Relaxed crystal structures

MnCl3 (R-3c), relaxed in r2SCAN+U:
{"group": "R-3c", "cell": {"a": 6.124, "c": 16.447}, "sites": [["Mn", "6b", 0, 0, 0], ["Cl", "18e", 0.3558, 0, 0.25]]}

NaMnCl4 (Fdd2), relaxed in r2SCAN+U:
{"group": "Fdd2", "cell": {"a": 11.623, "b": 13.124, "c": 7.646}, "sites": [["Na", "8a", 0, 0, 0.504], ["Mn", "8a", 0, 0, -0.0101], ["Cl", "16b", 0.1071, 0.0751, 0.2102], ["Cl", "16b", 0.1167, 0.0704, 0.7841]]}

CsMnCl4 (R-3), relaxed in r2SCAN+U:
{"group": "R-3", "cell": {"a": 14.568, "c": 8.918}, "sites": [["Cs", "9d", 0.5, 0, 0.5], ["Mn", "9e", 0.5, 0, 0], ["Cl", "18f", 0.8112, 0.9063, 0.1836], ["Cl", "18f", 0.7415, 0.9842, 0.4811]]}

RbMnCl4 (R-3), relaxed in r2SCAN+U:
{"group": "R-3", "cell": {"a": 14.236, "c": 8.675}, "sites": [["Rb", "9d", 0.5, 0, 0.5], ["Mn", "9e", 0.5, 0, 0], ["Cl", "18f", 0.8138, 0.9065, 0.1769], ["Cl", "18f", 0.7439, 0.9897, 0.4824]]}

RbMnCl4 (R-3), relaxed in HSE06:
{"group": "R-3", "cell": {"a": 14.507, "c": 8.846}, "sites": [["Rb", "9d", 0.5, 0, 0.5], ["Mn", "9e", 0.5, 0, 0], ["Cl", "18f", 0.8075, 0.8996, 0.1781], ["Cl", "18f", 0.7437, 0.9886, 0.4671]]}

KMnCl4 (R-3), relaxed in r2SCAN+U:
{"group": "R-3", "cell": {"a": 14.014, "c": 8.66}, "sites": [["K", "9d", 0.5, 0, 0.5], ["Mn", "9e", 0.5, 0, 0], ["Cl", "18f", 0.8114, 0.8888, 0.1702], ["Cl", "18f", 0.7547, 0.0038, 0.4542]]}

RbMn2Cl6 (I-4m2), relaxed in r2SCAN+U:
{"group": "I-4m2", "cell": {"a": 6.951, "c": 9.858}, "sites": [["Rb", "2a", 0, 0, 0], ["Mn", "2c", 0, 0.5, 0.25], ["Mn", "2d", 0, 0.5, 0.75], ["Cl", "4f", 0, 0.5, 0.0051], ["Cl", "8h", 0.2527, 0.7527, 0.25]]}

RbMnCl4 (P21/c), relaxed in r2SCAN+U:
{"group": "P2_1/c", "cell": {"a": 7.184, "b": 9.806, "c": 10.535, "beta": 111.51}, "sites": [["Rb", "4e", 0.6189, 0.2484, 0.1548], ["Mn", "2a", 0, 0, 0], ["Mn", "2c", 0, 0, 0.5], ["Cl", "4e", 1.0006, -0.0003, 0.2794], ["Cl", "4e", 0.0895, 0.2262, 0.0223], ["Cl", "4e", 0.3286, 0.9462, 0.0821], ["Cl", "4e", 0.3335, 0.958, 0.5837]]}

RbMnCl4 (P2/c), relaxed in r2SCAN+U:
{"group": "P2/c", "cell": {"a": 7.351, "b": 6.964, "c": 7.228, "beta": 104.84}, "sites": [["Rb", "2f", 0.5, 0.7446, 0.25], ["Mn", "2e", 0, 0.1446, 0.25], ["Cl", "4g", 0.1859, 0.9165, 0.4437], ["Cl", "4g", 0.2212, 0.3731, 0.3501]]}
